Relaxed structures: Pm-3m Ca3PN(100) on I-42d SiO2(001)

2 cells of Ca3PN(100) on 2 of SiO2(001), with [001] along [100]; the film is strained by +4.0% and +4.0% in the plane and −1.1% along its normal. The learned potential PET-MAD placed the film on the substrate, for up to three pairs of terminations. DFT then relaxed up to 6 Å on each side of the interface, with the rest of the substrate held and the rest of the film rigid, and the same atoms of each slab alone.

The interface (30 Ca, 10 N, 40 O, 10 P and 20 Si atoms), relaxed in r2SCAN+rVV10:
110
Lattice="4.8856 0 0 0 9.7713 0 0 0 56" pbc="T T F"
O 2.179 3.161 7.427
O 2.179 8.046 7.427
Si 2.685 4.274 8.314
Si 2.685 9.159 8.314
O 4.204 4.529 8.729
O 4.204 9.415 8.729
O 1.787 0.417 9.173
O 1.787 5.303 9.173
Si 0.332 0.199 9.852
Si 0.332 5.085 9.852
O 4.628 1.563 10.468
O 4.628 6.449 10.468
O 0.553 3.999 11.028
O 0.553 8.884 11.028
Si 0.057 2.606 11.661
Si 0.057 7.492 11.661
O 3.629 2.931 12.528
O 3.629 7.817 12.528
O 1.199 1.95 12.592
O 1.199 6.835 12.592
Si 2.443 2.443 13.494
Si 2.443 7.329 13.494
O 2.97 1.221 14.407
O 1.916 3.664 14.407
O 2.97 6.107 14.407
O 1.916 8.55 14.407
Si 2.443 0 15.319
Si 2.443 4.886 15.319
O 1.221 0.527 16.231
O 3.664 4.359 16.231
O 1.221 5.413 16.231
O 3.664 9.244 16.231
Si 0 0 17.143
Si 0 4.886 17.143
O 4.359 1.221 18.056
O 0.527 3.664 18.056
O 4.359 6.107 18.056
O 0.527 8.55 18.056
Si 0 2.443 18.968
Si 0 7.329 18.968
O 1.237 6.787 19.841
O 3.669 2.891 19.923
O 3.68 7.839 19.884
O 1.213 2.048 19.959
Si 2.366 7.494 20.741
Si 2.41 2.612 20.885
O 1.821 8.906 21.303
O 2.131 4.004 21.652
O 2.701 6.541 21.977
O 2.644 1.52 22.059
Si 2.456 9.76 22.515
Si 2.691 5.102 22.697
O 3.906 9.218 22.948
O 4.201 4.852 23.209
O 1.467 9.586 23.808
O 1.754 5.16 24.005
O 0.142 7.245 24.238
Si 4.86 8.908 24.235
Si 0.232 5.594 24.34
O 4.703 5.234 25.836
N 4.482 9.461 25.752
Ca 2.157 0.274 26.031
Ca 4.469 7.29 26.7
Ca 4.601 4.039 27.707
Ca 4.596 0.406 28.103
P 2.14 2.342 28.211
P 2.055 7.817 28.195
Ca 2.128 5.045 29.999
N 4.569 4.913 30.057
Ca 4.574 7.433 30.229
Ca 2.13 0.09 30.341
N 4.564 0.13 30.343
Ca 4.56 2.535 30.545
Ca 4.569 0.082 32.604
P 2.127 2.524 32.604
Ca 4.569 4.967 32.604
P 2.127 7.41 32.604
Ca 2.127 0.082 34.926
N 4.569 0.082 34.926
Ca 4.569 2.524 34.926
Ca 2.127 4.967 34.926
N 4.569 4.967 34.926
Ca 4.569 7.41 34.926
Ca 4.569 0.082 37.249
P 2.127 2.524 37.249
Ca 4.569 4.967 37.249
P 2.127 7.41 37.249
Ca 2.127 0.082 39.571
N 4.569 0.082 39.571
Ca 4.569 2.524 39.571
Ca 2.127 4.967 39.571
N 4.569 4.967 39.571
Ca 4.569 7.41 39.571
Ca 4.569 0.082 41.893
P 2.127 2.524 41.893
Ca 4.569 4.967 41.893
P 2.127 7.41 41.893
Ca 4.57 7.415 43.894
N 4.57 0.035 44.237
Ca 2.129 0.108 44.238
N 4.568 4.976 44.227
Ca 4.57 2.542 44.349
Ca 2.127 4.888 44.291
P 2.125 7.437 46.205
P 2.113 2.255 46.452
Ca 4.567 5.843 46.461
Ca 4.575 9.503 46.462
Ca 4.557 2.874 48.061
N 4.553 4.956 48.503
Ca 2.123 5.427 48.594

The strained slab of Pm-3m Ca3PN(100) alone (30 Ca, 10 N and 10 P atoms), relaxed in r2SCAN+rVV10:
50
Lattice="4.8856 0 0 0 9.7713 0 0 0 35.84" pbc="T T F"
Ca 2.144 0.513 6.539
N 4.576 0.038 6.626
Ca 4.578 7.723 7.098
Ca 4.588 0.924 8.68
Ca 4.605 4.587 8.706
P 2.136 7.127 8.697
P 2.145 2.534 8.958
Ca 4.593 7.405 10.802
N 4.59 0.078 10.925
N 4.593 4.899 10.926
Ca 2.152 4.959 10.927
Ca 2.148 9.768 10.87
Ca 4.593 2.509 11.264
Ca 4.593 0.066 13.276
P 2.151 2.508 13.276
Ca 4.593 4.951 13.276
P 2.151 7.394 13.276
Ca 2.151 0.066 15.598
N 4.593 0.066 15.598
Ca 4.593 2.508 15.598
Ca 2.151 4.951 15.598
N 4.593 4.951 15.598
Ca 4.593 7.394 15.598
Ca 4.593 0.066 17.921
P 2.151 2.508 17.921
Ca 4.593 4.951 17.921
P 2.151 7.394 17.921
Ca 2.151 0.066 20.243
N 4.593 0.066 20.243
Ca 4.593 2.508 20.243
Ca 2.151 4.951 20.243
N 4.593 4.951 20.243
Ca 4.593 7.394 20.243
Ca 4.593 0.066 22.566
P 2.151 2.508 22.566
Ca 4.593 4.951 22.566
P 2.151 7.394 22.566
Ca 4.594 7.399 24.566
N 4.593 0.019 24.91
Ca 2.153 0.092 24.911
N 4.592 4.96 24.899
Ca 4.594 2.526 25.021
Ca 2.15 4.872 24.963
P 2.149 7.421 26.877
P 2.137 2.238 27.124
Ca 4.591 5.827 27.133
Ca 4.599 9.487 27.134
Ca 4.581 2.858 28.733
N 4.577 4.939 29.175
Ca 2.147 5.411 29.266

The interface (30 Ca, 10 N, 40 O, 10 P and 20 Si atoms), relaxed in r2SCAN+rVV10:
110
Lattice="4.8856 0 0 0 9.7713 0 0 0 53.76" pbc="T T F"
O 2.179 3.161 6.609
O 2.179 8.046 6.609
Si 2.685 4.274 7.496
Si 2.685 9.159 7.496
O 4.204 4.529 7.912
O 4.204 9.415 7.912
O 1.787 0.417 8.356
O 1.787 5.303 8.356
Si 0.332 0.199 9.035
Si 0.332 5.085 9.035
O 4.628 1.563 9.651
O 4.628 6.449 9.651
O 0.553 3.999 10.21
O 0.553 8.884 10.21
Si 0.057 2.606 10.844
Si 0.057 7.492 10.844
O 3.629 2.931 11.711
O 3.629 7.817 11.711
O 1.199 1.95 11.775
O 1.199 6.835 11.775
Si 2.443 2.443 12.677
Si 2.443 7.329 12.677
O 2.97 1.221 13.589
O 1.916 3.664 13.589
O 2.97 6.107 13.589
O 1.916 8.55 13.589
Si 2.443 0 14.502
Si 2.443 4.886 14.502
O 1.221 0.527 15.414
O 3.664 4.359 15.414
O 1.221 5.413 15.414
O 3.664 9.244 15.414
Si 0 0 16.326
Si 0 4.886 16.326
O 4.359 1.221 17.238
O 0.527 3.664 17.238
O 4.359 6.107 17.238
O 0.527 8.55 17.238
Si 0 2.443 18.151
Si 0 7.329 18.151
O 1.283 1.899 18.956
O 3.738 2.892 19.139
O 3.675 7.771 19.134
O 1.219 6.991 19.154
Si 2.34 2.678 19.879
Si 2.398 7.572 20.094
O 1.856 4.175 20.239
O 2.162 8.979 20.859
O 2.501 1.797 21.215
O 2.534 6.513 21.329
Si 2.469 4.894 21.56
O 3.971 4.386 21.823
Si 2.046 0.425 21.918
O 0.535 0.374 22.465
O 1.51 4.54 22.796
O 2.987 0.344 23.249
Si 4.822 4.234 23.239
Si 4.471 0.997 23.645
O 4.621 2.618 23.585
Ca 2.019 7.031 24.182
P 4.402 5.58 24.83
O 4.731 0.522 25.142
Ca 2.131 0.49 25.984
N 2.109 7.872 26.234
Ca 4.577 2.823 26.308
N 2.134 2.792 26.514
Ca 4.561 7.951 26.576
Ca 2.111 5.114 26.795
Ca 2.132 2.388 28.731
Ca 2.12 7.808 28.734
P 4.556 0.369 28.842
P 4.558 5.525 28.766
Ca 2.12 0.359 31.052
N 2.12 2.802 31.052
Ca 4.563 2.802 31.052
Ca 2.12 5.245 31.052
N 2.12 7.688 31.052
Ca 4.563 7.688 31.052
P 4.563 0.359 33.374
Ca 2.12 2.802 33.374
P 4.563 5.245 33.374
Ca 2.12 7.688 33.374
Ca 2.12 0.359 35.697
N 2.12 2.802 35.697
Ca 4.563 2.802 35.697
Ca 2.12 5.245 35.697
N 2.12 7.688 35.697
Ca 4.563 7.688 35.697
P 4.563 0.359 38.019
Ca 2.12 2.802 38.019
P 4.563 5.245 38.019
Ca 2.12 7.688 38.019
Ca 2.12 0.359 40.342
N 2.12 2.802 40.342
Ca 4.563 2.802 40.342
Ca 2.12 5.245 40.342
N 2.12 7.688 40.342
Ca 4.563 7.688 40.342
P 4.55 0.4 42.504
Ca 2.123 2.663 42.64
P 4.554 5.114 42.593
Ca 2.125 7.904 42.675
Ca 2.115 5.306 44.509
Ca 4.561 2.699 44.778
N 2.115 7.63 44.941
N 2.118 2.993 45.034
Ca 2.122 0.198 45.123
Ca 4.565 7.872 45.431
P 4.557 0.747 46.804
Ca 2.114 2.306 47.22

The strained slab of Pm-3m Ca3PN(100) alone (30 Ca, 10 N and 10 P atoms), relaxed in r2SCAN+rVV10:
50
Lattice="4.8856 0 0 0 9.7713 0 0 0 38.4" pbc="T T F"
Ca 2.121 7.236 7.648
P 4.564 5.676 8.055
Ca 4.566 3.06 9.549
Ca 2.122 5.13 9.719
N 2.12 7.891 9.839
N 2.121 2.785 9.958
Ca 4.565 7.596 10.116
Ca 2.119 0.455 10.346
Ca 2.134 3.062 12.224
P 4.559 0.259 12.259
P 4.562 5.311 12.345
Ca 2.126 7.593 12.255
Ca 2.124 0.398 14.556
N 2.124 2.84 14.556
Ca 4.567 2.84 14.556
Ca 2.124 5.283 14.556
N 2.124 7.726 14.556
Ca 4.567 7.726 14.556
P 4.567 0.398 16.879
Ca 2.124 2.84 16.879
P 4.567 5.283 16.879
Ca 2.124 7.726 16.879
Ca 2.124 0.398 19.201
N 2.124 2.84 19.201
Ca 4.567 2.84 19.201
Ca 2.124 5.283 19.201
N 2.124 7.726 19.201
Ca 4.567 7.726 19.201
P 4.567 0.398 21.523
Ca 2.124 2.84 21.523
P 4.567 5.283 21.523
Ca 2.124 7.726 21.523
Ca 2.124 0.398 23.846
N 2.124 2.84 23.846
Ca 4.567 2.84 23.846
Ca 2.124 5.283 23.846
N 2.124 7.726 23.846
Ca 4.567 7.726 23.846
P 4.554 0.438 26.008
Ca 2.127 2.701 26.145
P 4.558 5.152 26.097
Ca 2.129 7.942 26.18
Ca 2.119 5.344 28.013
Ca 4.566 2.737 28.282
N 2.119 7.669 28.446
N 2.122 3.031 28.539
Ca 2.126 0.236 28.627
Ca 4.569 7.91 28.935
P 4.561 0.785 30.308
Ca 2.118 2.344 30.725
